Relaxed crystal structures

BN (R3m), relaxed in r2SCAN+rVV10:
{"group": "R3m", "cell": {"a": 2.547, "c": 31.355}, "sites": [["B", "3a", 0, 0, 0], ["N", "3a", 0, 0, 0.0502], ["B", "3a", 0, 0, 0.7336], ["N", "3a", 0, 0, 0.7834], ["B", "3a", 0, 0, 0.4667], ["N", "3a", 0, 0, 0.5165], ["B", "3a", 0, 0, 0.1999], ["N", "3a", 0, 0, 0.2501], ["B", "3a", 0, 0, 0.6001], ["N", "3a", 0, 0, 0.6499]]}

BN (R3m), relaxed in r2SCAN+rVV10:
{"group": "R3m", "cell": {"a": 2.545, "c": 18.861}, "sites": [["B", "3a", 0, 0, 0], ["N", "3a", 0, 0, 0.0835], ["B", "3a", 0, 0, 0.7779], ["N", "3a", 0, 0, 0.8607], ["B", "3a", 0, 0, 0.5552], ["N", "3a", 0, 0, 0.6387]]}
